Relaxed structures from a DFT study of the Σ3 (55-7)/(-1-13)[1-10] asymmetric tilt grain boundary in diamond-cubic C

They can include metastable forms and reference structures, such as a clean host or a free molecule. Learned potentials proposed many of the starting structures, and made any amorphous part.

One form of the boundary (C240), relaxed in r2SCAN:
240
Lattice="5.0347 0 0.0002 -1.2587 12.5235 -0.0006 1.255 5.4881 22.0924" pbc="T T T"
C 0.632 1.845 0.083
C 3.144 1.847 0.09
C 0.634 0.316 0.303
C 3.143 0.33 0.335
C 1.887 3.993 0.395
C 4.406 3.992 0.39
C 1.886 2.481 0.716
C 4.407 2.48 0.712
C 0.621 6.13 0.762
C 3.155 6.13 0.762
C 0.627 4.622 1.005
C 3.149 4.621 1.003
C -0.63 8.273 1.13
C 1.888 8.271 1.119
C 1.888 6.743 1.383
C 4.405 6.753 1.427
C 0.633 10.428 1.426
C 3.144 10.428 1.429
C 0.632 8.902 1.736
C 3.144 8.903 1.737
C -0.625 12.596 1.803
C 1.885 12.612 1.886
C -0.628 11.047 2.039
C 1.887 11.082 2.048
C 1.881 2.239 2.273
C 4.412 2.238 2.269
C 1.851 0.73 2.507
C 4.444 0.728 2.501
C 0.628 4.372 2.489
C 3.148 4.367 2.485
C 0.627 2.899 2.874
C 3.148 2.887 2.869
C 1.889 6.463 2.905
C 4.404 6.471 3.027
C 1.889 4.932 3.156
C 4.404 4.934 3.174
C 0.64 8.64 3.25
C 3.136 8.64 3.251
C -0.628 10.736 3.526
C 1.887 10.86 3.521
C 0.678 7.107 3.576
C 3.098 7.108 3.577
C 1.887 9.332 3.842
C 4.406 9.24 3.864
C 0.218 12.924 3.979
C 3.556 12.921 3.974
C 0.582 11.439 4.131
C 3.195 11.436 4.126
C 0.626 3.214 4.439
C 3.148 3.198 4.42
C 4.403 4.131 4.546
C 1.889 4.103 4.564
C 1.051 6.971 5.081
C 2.724 6.972 5.082
C 3.18 13.702 5.339
C 4.405 8.991 5.444
C 1.887 9.143 5.369
C 0.592 13.711 5.354
C 3.153 2.056 5.477
C 0.619 2.113 5.562
C 0.618 11.185 5.585
C 3.157 11.18 5.579
C 0.708 8.287 5.805
C 3.066 8.288 5.806
C 1.889 4.814 5.926
C 4.402 4.935 5.852
C 0.676 5.77 6.024
C 3.099 5.772 6.025
C 4.404 10.404 6.04
C 1.887 10.466 6.011
C 0.62 12.51 6.378
C 3.154 12.5 6.363
C 0.589 2.879 6.966
C 3.184 2.862 6.952
C 4.401 3.857 7.008
C 1.889 3.736 7.092
C 1.045 7.949 7.238
C 2.729 7.949 7.241
C -0.637 12.306 7.241
C 1.894 12.322 7.23
C 0.677 6.468 7.437
C 3.097 6.469 7.439
C 1.888 10.777 7.488
C 4.403 10.753 7.501
C 4.404 6.148 8.198
C 0.637 10.342 8.243
C 3.136 10.337 8.249
C 2.304 14.541 8.25
C 1.887 6.032 8.255
C 3.988 14.542 8.253
C 4.402 4.618 8.437
C 1.888 4.539 8.484
C 0.667 8.804 8.48
C 3.105 8.804 8.486
C 1.926 13.067 8.51
C 4.365 13.063 8.513
C 4.408 8.415 9.247
C 0.61 4.233 9.279
C 3.163 4.234 9.28
C 1.881 8.434 9.347
C 3.144 12.609 9.344
C 0.629 12.69 9.298
C 4.405 6.904 9.543
C 0.572 2.748 9.567
C 3.201 2.749 9.565
C 1.885 6.879 9.578
C 0.631 11.121 9.573
C 3.142 11.095 9.598
C 0.628 14.882 10.307
C 0.62 6.524 10.366
C 3.152 6.523 10.363
C 1.879 10.726 10.392
C 4.412 10.726 10.382
C 3.145 14.897 10.449
C 0.619 5.007 10.622
C 3.154 5.007 10.621
C 4.412 9.196 10.623
C 0.628 13.391 10.645
C 1.878 9.193 10.665
C 3.145 13.376 10.684
C 1.887 4.634 11.409
C 4.403 4.62 11.448
C 3.154 8.817 11.428
C 0.62 8.814 11.469
C 1.878 13.004 11.472
C 4.413 13.004 11.47
C 1.887 3.114 11.643
C 0.62 7.284 11.711
C 3.153 7.285 11.7
C 1.879 11.487 11.73
C 4.411 11.486 11.727
C 4.404 3.129 11.785
C 1.889 6.916 12.495
C 4.401 6.889 12.519
C 0.627 11.107 12.549
C 3.147 11.132 12.514
C 1.831 15.262 12.528
C 4.46 15.263 12.526
C 1.888 5.402 12.749
C 3.151 9.577 12.746
C 4.402 5.32 12.795
C 0.624 9.595 12.845
C 1.869 13.777 12.812
C 4.422 13.777 12.813
C 0.666 4.948 13.58
C 3.105 4.944 13.583
C 1.927 9.207 13.607
C 4.365 9.206 13.612
C 3.143 13.472 13.609
C 0.63 13.393 13.656
C 1.044 3.469 13.839
C 2.727 3.469 13.843
C 1.895 7.674 13.843
C 4.395 7.669 13.849
C 3.145 11.979 13.838
C 0.627 11.862 13.895
C 3.144 7.234 14.605
C 0.629 7.258 14.591
C 1.935 11.541 14.654
C 4.355 11.543 14.655
C 3.138 5.689 14.862
C 5.669 5.704 14.852
C 2.302 10.061 14.852
C 3.987 10.062 14.854
C 3.142 14.275 15
C 0.63 14.154 15.085
C 1.848 15.149 15.14
C 4.442 15.131 15.126
C 1.878 5.511 15.73
C 4.412 5.501 15.714
C 3.144 7.544 16.082
C 0.627 7.607 16.053
C 1.933 12.239 16.068
C 4.356 12.241 16.069
C 0.629 13.076 16.241
C 3.142 13.197 16.167
C 1.965 9.723 16.286
C 4.323 9.724 16.288
C 1.875 6.83 16.513
C 4.414 6.826 16.508
C 4.413 15.897 16.531
C 0.626 9.02 16.648
C 1.879 15.955 16.616
C 4.44 4.299 16.739
C 3.145 8.868 16.724
C 1.851 4.309 16.753
C 2.308 11.038 17.011
C 3.981 11.039 17.012
C 0.629 13.88 17.547
C 3.143 13.908 17.528
C 1.884 14.813 17.673
C 4.406 14.796 17.653
C 1.837 6.574 17.966
C 4.45 6.571 17.961
C 1.475 5.09 18.118
C 4.813 5.087 18.113
C 0.626 8.771 18.229
C 3.144 8.679 18.25
C 1.934 10.903 18.516
C 4.354 10.904 18.517
C 3.144 7.151 18.572
C 5.66 7.275 18.566
C 1.896 9.371 18.842
C 4.392 9.371 18.843
C 0.628 13.077 18.919
C 3.143 13.079 18.937
C 0.627 11.54 19.065
C 3.143 11.548 19.187
C 1.883 15.123 19.223
C 4.405 15.112 19.219
C 1.884 13.643 19.607
C 4.404 13.639 19.603
C 0.588 17.282 19.592
C 3.181 17.281 19.586
C 0.62 15.773 19.823
C 3.151 15.771 19.82
C 3.145 6.929 20.044
C 5.659 6.963 20.053
C 3.147 5.399 20.207
C 5.656 5.415 20.29
C 1.888 9.108 20.355
C 4.399 9.108 20.357
C 1.888 7.583 20.663
C 4.399 7.583 20.666
C 0.627 11.258 20.666
C 3.143 11.268 20.71
C 3.143 9.74 20.973
C 5.661 9.737 20.962
C 1.883 13.389 21.089
C 4.405 13.388 21.088
C 1.877 11.881 21.331
C 4.411 11.881 21.33
C 0.625 15.531 21.38
C 3.145 15.529 21.376
C 0.626 14.018 21.702
C 3.145 14.018 21.698
C 1.889 17.681 21.757
C 4.398 17.695 21.79
C 1.888 16.163 22.003
C 4.4 16.166 22.01

One form of the boundary (C248), relaxed in r2SCAN:
248
Lattice="5.0347 0 -0.0001 1.2587 12.5235 -0.0005 0.006 1.9418 22.5171" pbc="T T T"
C 1.885 1.822 0.037
C 4.408 1.824 0.048
C 1.882 0.305 0.294
C 4.41 0.316 0.337
C 0.63 3.988 0.431
C 3.146 3.987 0.429
C 0.632 2.461 0.67
C 3.144 2.459 0.668
C 1.888 6.138 0.768
C 4.405 6.135 0.77
C 1.888 4.623 1.055
C 4.405 4.616 1.057
C 3.147 8.289 1.082
C 5.664 8.286 1.081
C 3.147 6.773 1.394
C 5.664 6.771 1.394
C 1.885 10.445 1.478
C 4.408 10.444 1.483
C 1.885 8.929 1.688
C 4.408 8.929 1.69
C 3.139 12.568 1.787
C 5.667 12.582 1.895
C 3.145 11.051 2.121
C 5.665 11.071 2.146
C 0.639 2.203 2.182
C 3.137 2.202 2.18
C 0.675 0.687 2.469
C 3.097 0.683 2.456
C 1.889 4.376 2.575
C 4.406 4.363 2.578
C 1.887 2.845 2.815
C 4.408 2.808 2.813
C 3.149 6.531 2.948
C 5.664 6.527 2.948
C 0.628 5.008 3.22
C 3.15 5.009 3.219
C 1.885 8.685 3.159
C 4.41 8.686 3.16
C 1.885 7.194 3.525
C 4.41 7.196 3.525
C 3.146 10.753 3.701
C 5.666 10.846 3.704
C 3.147 9.23 3.847
C 2.74 0.417 3.943
C 5.665 9.261 3.86
C 1.039 0.42 3.96
C 4.409 2.451 4.324
C 1.889 2.552 4.348
C 1.925 11.461 4.336
C 4.371 11.459 4.328
C 3.113 1.695 4.731
C 0.626 4.634 4.732
C 3.154 4.637 4.731
C 0.669 1.703 4.766
C 1.887 7.499 5.039
C 4.409 7.501 5.04
C 1.891 3.842 5.062
C 4.406 3.798 5.054
C 3.148 8.376 5.192
C 5.666 8.382 5.194
C 1.895 11.257 5.874
C 4.401 11.252 5.867
C 0.626 5.576 5.955
C 3.154 5.582 5.951
C 1.888 6.414 6.094
C 4.408 6.418 6.098
C 0.637 1.576 6.35
C 3.142 1.559 6.252
C 5.666 10.541 6.445
C 3.149 10.539 6.457
C 1.895 3.707 6.598
C 4.402 3.698 6.594
C 3.148 9.019 6.576
C 5.666 9.02 6.576
C 4.407 12.621 6.732
C 1.891 12.634 6.768
C 1.925 2.262 6.94
C 4.371 2.257 6.931
C 0.63 4.462 7.04
C 3.151 4.478 7.033
C 1.889 8.564 7.385
C 4.408 8.563 7.386
C 1.889 7.036 7.551
C 4.408 7.037 7.552
C 3.159 12.434 7.592
C 5.656 12.435 7.587
C 3.152 11.014 7.883
C 5.663 11.014 7.874
C 2.296 2.119 8.426
C 4.003 2.118 8.422
C 0.632 6.589 8.352
C 3.149 6.594 8.35
C 0.631 5.025 8.512
C 3.15 5.04 8.507
C 1.886 10.639 8.631
C 4.412 10.63 8.636
C 1.889 9.165 8.81
C 4.408 9.16 8.811
C 3.199 13.225 8.827
C 5.617 13.224 8.823
C 1.897 4.602 9.318
C 4.402 4.604 9.318
C 1.926 3.051 9.613
C 4.374 3.052 9.609
C 3.148 8.763 9.594
C 5.668 8.763 9.596
C 4.411 12.822 9.645
C 1.888 12.917 9.588
C 3.148 7.263 9.766
C 5.667 7.261 9.767
C 1.885 11.399 9.936
C 4.413 11.361 9.964
C 0.629 2.677 10.416
C 3.154 2.698 10.501
C 1.891 6.862 10.556
C 4.407 6.865 10.554
C 1.892 5.342 10.732
C 4.407 5.348 10.73
C 3.143 11.005 10.725
C 0.629 1.165 10.843
C 5.672 11.008 10.762
C 3.153 1.146 10.869
C 3.144 9.501 10.979
C 5.671 9.502 10.988
C 0.627 4.962 11.529
C 3.154 4.964 11.538
C 3.146 13.319 11.648
C 5.67 13.3 11.674
C 0.627 3.456 11.755
C 3.156 3.46 11.793
C 1.892 9.116 11.788
C 4.406 9.122 11.785
C 1.891 7.599 11.964
C 4.407 7.603 11.962
C 3.145 11.766 12.016
C 5.669 11.788 12.101
C 1.886 3.103 12.553
C 4.413 3.065 12.581
C 0.631 7.203 12.75
C 3.15 7.202 12.752
C 4.411 1.547 12.929
C 1.887 1.643 12.872
C 0.631 5.701 12.921
C 3.151 5.702 12.923
C 1.924 11.412 12.908
C 4.372 11.414 12.904
C 1.897 9.861 13.199
C 4.401 9.863 13.199
C 0.681 1.24 13.694
C 3.1 1.24 13.69
C 1.89 5.305 13.707
C 4.41 5.3 13.707
C 1.887 3.835 13.881
C 4.413 3.825 13.887
C 3.149 9.425 14.01
C 5.667 9.439 14.005
C 2.295 12.347 14.095
C 4.002 12.345 14.091
C 3.15 7.87 14.167
C 5.667 7.875 14.165
C 0.636 3.451 14.643
C 3.147 3.451 14.634
C 0.642 2.03 14.93
C 3.14 2.03 14.926
C 1.89 7.428 14.965
C 4.409 7.429 14.966
C 1.891 5.902 15.131
C 4.41 5.901 15.132
C 3.148 9.986 15.484
C 5.669 10.003 15.478
C 1.927 12.208 15.586
C 4.374 12.203 15.577
C 4.408 1.83 15.749
C 1.892 1.844 15.786
C 0.632 5.444 15.941
C 3.151 5.446 15.941
C 1.897 10.767 15.924
C 4.404 10.758 15.919
C 0.633 3.924 16.072
C 3.15 3.926 16.06
C 5.661 12.889 16.167
C 3.157 12.905 16.265
C 1.89 8.047 16.419
C 4.41 8.051 16.423
C 4.403 3.207 16.643
C 3.145 8.882 16.566
C 5.673 8.888 16.563
C 1.897 3.212 16.65
C 0.633 6.082 17.323
C 3.151 6.089 17.325
C 1.89 6.964 17.477
C 4.411 6.965 17.478
C 4.408 10.622 17.455
C 1.892 10.666 17.463
C 3.145 9.828 17.787
C 5.673 9.831 17.785
C 3.186 12.77 17.786
C 5.63 12.761 17.751
C 1.928 3.006 18.189
C 4.373 3.003 18.182
C 4.41 11.913 18.169
C 1.889 12.013 18.194
C 3.559 14.047 18.574
C 5.259 14.044 18.557
C 0.633 5.204 18.657
C 3.152 5.235 18.67
C 0.633 3.619 18.813
C 3.152 3.712 18.817
C 1.889 7.269 18.992
C 4.413 7.27 18.993
C 3.149 9.455 19.298
C 5.671 9.457 19.297
C 1.889 5.779 19.357
C 4.414 5.779 19.358
C 0.635 7.938 19.569
C 3.15 7.934 19.569
C 4.411 11.62 19.702
C 1.891 11.656 19.704
C 1.893 10.102 19.939
C 4.41 10.088 19.942
C 5.624 13.778 20.049
C 3.201 13.781 20.061
C 3.162 12.263 20.337
C 5.659 12.261 20.335
C 0.633 3.393 20.372
C 3.154 3.413 20.396
C 0.632 1.882 20.623
C 3.159 1.897 20.73
C 1.89 5.535 20.827
C 4.413 5.535 20.83
C 1.891 4.021 21.035
C 4.413 4.02 21.039
C 0.635 7.694 21.124
C 3.151 7.692 21.123
C 0.635 6.178 21.437
C 3.152 6.176 21.435
C 1.893 9.848 21.46
C 4.41 9.842 21.463
C 1.893 8.33 21.747
C 4.41 8.326 21.749
C 3.155 12.005 21.849
C 5.666 12.004 21.847
C 3.153 10.478 22.088
C 5.668 10.477 22.087
C 1.888 14.148 22.18
C 4.417 14.16 22.223
C 1.89 12.64 22.469
C 4.414 12.642 22.481

One form of the boundary (C252), relaxed in r2SCAN:
252
Lattice="5.0347 0 0.0002 -1.2587 12.5235 -0.0006 -1.258 -3.4951 23.2239" pbc="T T T"
C 1.887 1.852 0.071
C 4.406 1.864 0.118
C 1.885 0.317 0.294
C 4.408 0.318 0.306
C 0.632 3.993 0.446
C 3.144 3.99 0.448
C 0.635 2.495 0.731
C 3.142 2.487 0.734
C -0.629 6.139 0.766
C 1.888 6.138 0.765
C 1.888 4.621 1.087
C 4.405 4.621 1.085
C 0.632 8.281 1.113
C 3.144 8.28 1.114
C 0.632 6.775 1.373
C 3.144 6.775 1.373
C -0.63 10.402 1.365
C 1.888 10.419 1.48
C -0.629 8.895 1.746
C 1.878 0.061 1.753
C 4.416 0.059 1.758
C 1.888 8.917 1.773
C 0.58 11.052 2.025
C 3.196 11.052 2.028
C 0.634 2.234 2.26
C 3.143 2.216 2.267
C 0.63 0.705 2.368
C 3.146 0.664 2.367
C 1.89 4.367 2.69
C 4.404 4.371 2.687
C 0.634 6.538 2.865
C 3.143 6.538 2.865
C 1.89 2.832 2.962
C 4.403 2.834 2.956
C 0.633 5.048 3.264
C 3.144 5.049 3.264
C -0.629 8.616 3.372
C 1.888 8.717 3.364
C -0.629 7.092 3.546
C 0.216 10.788 3.499
C 3.56 10.788 3.502
C 1.888 7.124 3.557
C 3.147 0.267 3.778
C 0.63 0.382 3.799
C 0.596 9.362 3.968
C 3.181 9.362 3.971
C 1.85 -0.456 4.196
C 4.444 -0.455 4.202
C 1.894 2.365 4.567
C 4.4 2.361 4.574
C 0.63 1.514 4.732
C 3.147 1.466 4.712
C 0.628 5.366 4.81
C 3.149 5.367 4.811
C -0.629 6.286 4.936
C 1.888 6.29 4.94
C 0.626 9.327 5.533
C 3.151 9.327 5.536
C 1.88 -0.318 5.705
C 4.414 -0.31 5.718
C 1.893 3.36 5.839
C 3.143 0.564 5.942
C -0.634 3.338 5.853
C 0.627 4.258 5.922
C 3.15 4.263 5.926
C 0.634 0.579 5.957
C -0.628 8.653 6.149
C 1.888 8.653 6.14
C -0.629 7.072 6.285
C 1.888 7.07 6.287
C 0.628 10.832 6.373
C 3.148 10.842 6.39
C 1.89 2.393 7.105
C 0.629 6.639 7.102
C 3.148 6.641 7.1
C 0.666 1.432 7.162
C 3.111 1.426 7.153
C -0.63 2.314 7.186
C -0.622 10.694 7.241
C 1.881 10.696 7.237
C 0.629 5.074 7.341
C 3.149 5.076 7.341
C -0.627 9.225 7.558
C 1.887 9.226 7.554
C -0.629 4.691 8.175
C 1.889 4.704 8.173
C 0.63 8.84 8.316
C 3.147 8.847 8.31
C 1.035 0.556 8.364
C 2.742 0.554 8.361
C 0.666 -0.964 8.514
C 3.111 -0.964 8.513
C -0.63 3.164 8.496
C 1.89 3.195 8.477
C 0.63 7.331 8.506
C 3.147 7.332 8.5
C 4.406 -1.316 9.308
C 0.64 2.816 9.322
C 3.138 2.817 9.323
C -0.634 6.949 9.299
C 1.894 6.951 9.3
C 1.889 -1.398 9.353
C 0.678 1.307 9.641
C 3.1 1.307 9.639
C -0.63 5.441 9.557
C 1.89 5.447 9.557
C 0.63 9.62 9.636
C 3.147 9.647 9.612
C -0.628 0.915 10.388
C 0.631 5.07 10.375
C 3.146 5.072 10.379
C -0.636 9.254 10.416
C 1.896 9.255 10.417
C 1.889 0.939 10.498
C -0.638 7.722 10.646
C 1.897 7.723 10.647
C -0.629 -0.596 10.658
C 1.889 -0.609 10.69
C 0.633 3.569 10.67
C 3.144 3.57 10.673
C 0.63 7.344 11.423
C 0.624 -0.987 11.472
C 3.154 -0.986 11.473
C -0.628 3.193 11.485
C 1.889 3.195 11.498
C 3.147 7.345 11.472
C 0.63 5.833 11.726
C 3.147 5.834 11.739
C -0.628 1.683 11.752
C 1.889 1.684 11.801
C -0.635 10.014 11.751
C 1.895 10.014 11.752
C 0.63 9.636 12.533
C 0.621 1.304 12.577
C 3.157 1.306 12.577
C -0.626 5.457 12.551
C 1.886 5.458 12.553
C 3.148 9.623 12.566
C 0.63 8.088 12.726
C 0.623 -0.228 12.806
C 3.155 -0.227 12.807
C -0.627 3.956 12.844
C 1.888 3.958 12.849
C 3.147 8.112 12.836
C -0.628 -0.62 13.611
C 1.889 -0.592 13.588
C -0.581 7.72 13.584
C 1.841 7.721 13.583
C 0.629 3.581 13.667
C 3.149 3.586 13.667
C 0.625 2.076 13.924
C 3.153 2.078 13.925
C -0.619 6.211 13.901
C 1.879 6.211 13.902
C -1.887 10.344 13.916
C 0.63 10.426 13.871
C -0.629 1.695 14.724
C 1.889 1.697 14.718
C 0.629 5.833 14.747
C 3.149 5.863 14.728
C -0.592 9.992 14.711
C 1.853 9.991 14.71
C -0.628 0.181 14.913
C 1.889 0.187 14.907
C -0.223 8.473 14.863
C 1.484 8.472 14.86
C 3.148 4.337 15.049
C 0.63 4.323 15.05
C 0.632 -0.198 15.67
C 3.146 -0.198 15.665
C -0.63 3.952 15.882
C 1.89 3.954 15.882
C 0.638 -1.668 15.986
C 3.141 -1.667 15.983
C 3.149 6.714 16.038
C -0.629 2.386 16.124
C 1.89 2.388 16.122
C 0.629 6.635 16.118
C -0.592 7.601 16.07
C 1.853 7.595 16.062
C -0.63 -1.815 16.834
C 1.89 -1.804 16.851
C 0.631 1.957 16.937
C 3.147 1.955 16.939
C 0.631 0.375 17.084
C 3.147 0.375 17.075
C -0.631 4.764 17.298
C 1.892 4.769 17.302
C 1.885 8.448 17.267
C -0.624 8.463 17.282
C 0.626 5.668 17.384
C 3.153 5.689 17.37
C -1.895 9.337 17.505
C 0.639 9.346 17.519
C -0.632 -0.299 17.687
C 1.893 -0.299 17.691
C 0.631 2.738 18.284
C 3.148 2.741 18.288
C -0.63 3.66 18.412
C 1.891 3.661 18.413
C 1.889 7.513 18.492
C -0.628 7.561 18.511
C -1.881 6.667 18.65
C 0.625 6.662 18.656
C -1.925 9.483 19.022
C 0.668 9.484 19.028
C -0.662 -0.334 19.253
C 1.923 -0.334 19.255
C 1.889 8.646 19.425
C -0.628 8.761 19.446
C -1.041 -1.761 19.721
C 2.302 -1.761 19.725
C 0.631 1.904 19.667
C 3.148 1.935 19.677
C 0.631 0.311 19.86
C 3.148 0.411 19.852
C -0.625 3.978 19.96
C 1.886 3.98 19.96
C -1.884 6.193 20.268
C 0.628 6.196 20.262
C -0.624 2.49 20.358
C 1.885 2.49 20.359
C -1.885 4.657 20.536
C 0.629 4.661 20.534
C 1.889 8.322 20.856
C -0.628 8.363 20.857
C -0.624 6.811 20.957
C 1.885 6.793 20.964
C -0.677 -2.024 21.196
C 1.939 -2.025 21.199
C 0.631 0.111 21.451
C 3.148 0.132 21.478
C -1.897 8.968 21.465
C 0.641 8.966 21.471
C 0.631 -1.391 21.744
C 3.149 -1.375 21.859
C -0.625 2.253 21.85
C 1.887 2.253 21.851
C -0.625 0.748 22.11
C 1.887 0.746 22.111
C -1.886 4.406 22.139
C 0.63 4.406 22.137
C 0.631 2.889 22.458
C 3.148 2.888 22.458
C -0.623 6.54 22.489
C 1.884 6.532 22.493
C -0.625 5.037 22.775
C 1.886 5.034 22.778
C -1.89 8.709 22.918
C 0.634 8.71 22.93
C -1.888 7.163 23.105
C 0.632 7.176 23.153
